Relaxed structures: Cs2TaSBr5

In Cs2TaSBr5, every Cs atom was replaced by K, Rb or Tl. Each began in the structure of Cs2TaSBr5, and the atoms and the lattice relaxed within its symmetry.

Cs2TaSBr5 (I4mm), relaxed in HSE06 (VASP):
{"group": "I4mm", "cell": {"a": 7.634, "c": 11.344}, "sites": [["Br", "2a", 0, 0, 0.4708], ["Br", "8c", 0.2359, 0.2359, 0.25], ["Cs", "4b", 0, 0.5, 0.4994], ["S", "2a", 0, 0, 0.0331], ["Ta", "2a", 0, 0, 0.2253]]}

Cs2TaSBr5 (I4mm), relaxed in PBEsol (VASP):
{"group": "I4mm", "cell": {"a": 7.399, "c": 10.949}, "sites": [["Br", "2a", 0, 0, 0.4775], ["Br", "8c", 0.2427, 0.2427, 0.2505], ["Cs", "4b", 0, 0.5, 0.4995], ["S", "2a", 0, 0, 0.0243], ["Ta", "2a", 0, 0, 0.2253]]}

K2TaSBr5 (I4mm), unstable to distortion according to a learned potential, relaxed in HSE06 (VASP):
{"group": "I4mm", "cell": {"a": 7.354, "c": 10.821}, "sites": [["Br", "2a", 0, 0, 0.4802], ["Br", "8c", 0.2438, 0.2438, 0.2508], ["K", "4b", 0, 0.5, 0.4999], ["S", "2a", 0, 0, 0.0217], ["Ta", "2a", 0, 0, 0.2233]]}

K2TaSBr5 (I4mm), unstable to distortion according to a learned potential, relaxed in PBEsol (VASP):
{"group": "I4mm", "cell": {"a": 7.176, "c": 10.538}, "sites": [["Br", "2a", 0, 0, 0.4851], ["Br", "8c", 0.249, 0.249, 0.2514], ["K", "4b", 0, 0.5, 0.0003], ["S", "2a", 0, 0, 0.0139], ["Ta", "2a", 0, 0, 0.2227]]}

Rb2TaSBr5 (I4mm), relaxed in HSE06 (VASP):
{"group": "I4mm", "cell": {"a": 7.46, "c": 11.009}, "sites": [["Br", "2a", 0, 0, 0.4768], ["Br", "8c", 0.2409, 0.2409, 0.2505], ["Rb", "4b", 0, 0.5, 0.4997], ["S", "2a", 0, 0, 0.026], ["Ta", "2a", 0, 0, 0.2241]]}

Rb2TaSBr5 (I4mm), relaxed in PBEsol (VASP):
{"group": "I4mm", "cell": {"a": 7.26, "c": 10.687}, "sites": [["Br", "2a", 0, 0, 0.4825], ["Br", "8c", 0.2467, 0.2467, 0.2511], ["Rb", "4b", 0, 0.5, 0.4998], ["S", "2a", 0, 0, 0.0179], ["Ta", "2a", 0, 0, 0.2238]]}

Tl2TaSBr5 (I4mm), unstable to distortion according to a learned potential, relaxed in PBEsol (VASP):
{"group": "I4mm", "cell": {"a": 7.082, "c": 10.456}, "sites": [["Br", "2a", 0, 0, 0.4888], ["Br", "8c", 0.2489, 0.2489, 0.754], ["S", "2a", 0, 0, 0.0133], ["Ta", "2a", 0, 0, 0.2241], ["Tl", "4b", 0, 0.5, 0.4931]]}

Rb2TaSBr5 (I4mm), held on the lattice of Cs2TaSBr5, relaxed in HSE06 (VASP):
{"group": "I4mm", "cell": {"a": 7.633, "c": 11.341}, "sites": [["Br", "2a", 0, 0, 0.471], ["Br", "8c", 0.236, 0.236, 0.25], ["Rb", "4b", 0, 0.5, 0], ["S", "2a", 0, 0, 0.0324], ["Ta", "2a", 0, 0, 0.2247]]}

Rb2TaSBr5 (I4mm), held on the lattice of Cs2TaSBr5, relaxed in PBEsol (VASP):
{"group": "I4mm", "cell": {"a": 7.399, "c": 10.949}, "sites": [["Br", "2a", 0, 0, 0.4776], ["Br", "8c", 0.2427, 0.2427, 0.2507], ["Rb", "4b", 0, 0.5, 0.0001], ["S", "2a", 0, 0, 0.0234], ["Ta", "2a", 0, 0, 0.2244]]}
